Relaxed structures from a DFT study of TiBr4 adsorbed on β-Si3N4(0001) with 6.0 NH2 and 6.0 NH per nm²

They can include metastable forms and reference structures, such as a clean host or a free molecule. Learned potentials proposed many of the starting structures, and made any amorphous part.

A slab (Br4H45N69Si45Ti), relaxed in r2SCAN+rVV10 with the first 60 atoms held:
164
Lattice="13.1581 0 0 -6.5791 11.3953 0 0 0 30" pbc="T T F"
H 10.907 0.976 5
H 6.859 1.361 5
H 1.971 1.461 5
H 4.328 4.775 5
H 0.28 5.159 5
H 8.55 5.26 5
H -2.251 8.573 5
H 6.859 8.957 5
H 1.971 9.058 5
H 4.546 1.866 5.36
H -0.657 2.727 5.36
H 9.268 3.005 5.359
H -2.033 5.664 5.36
H 5.922 6.525 5.36
H 2.689 6.803 5.359
H 4.546 9.463 5.36
H -0.657 10.323 5.36
H -3.89 10.602 5.359
N 8.772 0 6.197
Si 10.487 0.212 6.197
Si 7.731 1.379 6.197
Si 1.52 2.207 6.197
N -0.203 2.392 6.197
N 4.609 2.426 6.197
N 8.752 2.779 6.197
N 2.193 3.798 6.197
Si 3.908 4.011 6.197
Si 1.152 5.177 6.197
Si 8.099 6.006 6.197
N -1.97 6.225 6.197
N 6.376 6.191 6.197
N 2.173 6.577 6.197
N -4.386 7.597 6.197
Si -2.672 7.809 6.197
Si 7.731 8.975 6.197
Si 1.52 9.804 6.197
N -0.203 9.989 6.197
N 4.609 10.023 6.197
N -4.406 10.375 6.197
N 4.386 0 7.649
N 10.985 1.02 7.649
N 1.97 1.372 7.649
N 6.782 1.406 7.649
Si 5.059 1.591 7.649
Si -1.152 2.42 7.649
Si 9.251 3.586 7.649
N -2.193 3.799 7.649
N 4.406 4.818 7.649
N 0.203 5.205 7.649
N 8.549 5.171 7.649
Si -1.52 5.389 7.649
Si 5.427 6.218 7.649
Si 2.672 7.384 7.649
N 4.386 7.597 7.649
N -2.173 8.617 7.649
N 1.97 8.969 7.649
N 6.782 9.003 7.649
Si 5.059 9.188 7.649
Si -1.152 10.017 7.649
Si -3.908 11.183 7.649
N 8.771 -0.001 9.124
Si 10.49 0.202 9.101
Si 7.738 1.389 9.102
Si 1.502 2.208 9.102
N -0.221 2.393 9.094
N 4.622 2.417 9.101
N 8.758 2.792 9.093
N 2.194 3.798 9.127
Si 3.912 3.998 9.096
Si 1.155 5.185 9.103
Si 8.088 6.006 9.102
N -1.961 6.211 9.095
N 6.36 6.186 9.094
N 2.187 6.584 9.102
N -4.385 7.595 9.125
Si -2.664 7.796 9.102
Si 7.743 8.988 9.1
Si 1.506 9.804 9.106
N -0.22 9.988 9.095
N 4.617 10.012 9.095
N -4.397 10.392 9.094
Si 5.415 6.215 10.547
Si 5.085 9.186 10.55
N 4.386 0.012 10.649
N 10.991 0.998 10.554
N 1.948 1.384 10.556
N 6.8 1.421 10.558
Si 5.086 1.593 10.565
Si -1.171 2.409 10.554
Si 9.241 3.599 10.557
N 10.957 3.799 10.644
N 4.404 4.805 10.56
N 0.213 5.193 10.555
N 8.518 5.17 10.558
Si -1.505 5.382 10.557
Si 2.669 7.403 10.559
N 4.391 7.602 10.637
N -2.173 8.602 10.554
N 1.955 8.978 10.566
N 6.802 9.009 10.553
Si -1.172 10.008 10.553
Si -3.912 11.21 10.554
N -0.173 2.419 11.934
N 8.749 2.726 11.939
N -2.016 6.253 11.934
N 2.18 6.521 11.945
N -0.174 10.012 11.936
N 4.576 10.049 11.935
N -4.403 10.329 11.926
Si 10.485 0.226 12.023
Si 7.732 1.357 12.024
Si 1.514 2.196 12.029
N 4.585 2.466 11.964
Si 3.859 3.996 11.99
Si 1.13 5.17 12.032
Si 8.122 6.004 12.025
N 6.409 6.233 11.955
Si -2.685 7.826 12.021
Si 7.737 8.97 12.016
Si 1.516 9.821 12.024
N 2.178 3.796 12.178
N 8.768 7.593 12.167
N 2.207 11.39 12.152
H 9.496 2.702 12.632
H -0.524 3.066 12.639
H -2.418 5.624 12.629
H 6.135 7.011 12.564
H -3.669 10.316 12.632
H -0.506 10.699 12.616
H 4.196 1.83 12.66
H 4.351 9.411 12.69
H 2.223 7.137 12.759
H 5.387 5.259 13.149
H 3.9 5.868 13.22
N 10.912 1.108 13.437
N 6.754 1.235 13.426
N 2.051 1.363 13.42
N 4.407 4.988 13.398
N 0.16 5.129 13.444
N 8.663 5.173 13.432
N -2.27 8.727 13.429
N 6.755 8.899 13.422
N 1.898 8.958 13.468
H 1.739 0.422 13.596
H 11.883 1.307 13.623
H 8.345 4.225 13.571
H -0.535 5.846 13.583
H -1.31 8.99 13.586
H 6.1 1.963 13.671
H 6.141 9.661 13.659
H 1.173 8.427 13.928
H 7.153 8.479 14.249
H 2.515 9.355 14.158
H 7.217 0.887 14.253
H 10.409 0.871 14.28
H 2.186 1.894 14.268
H 0.637 4.889 14.303
H 8.572 5.701 14.291
H -2.731 8.45 14.283
Br 4.315 7.424 15.323
Br 4.428 2.533 15.517
Ti 4.361 4.956 15.496
Br 2.261 4.965 16.633
Br 6.463 5.07 16.621
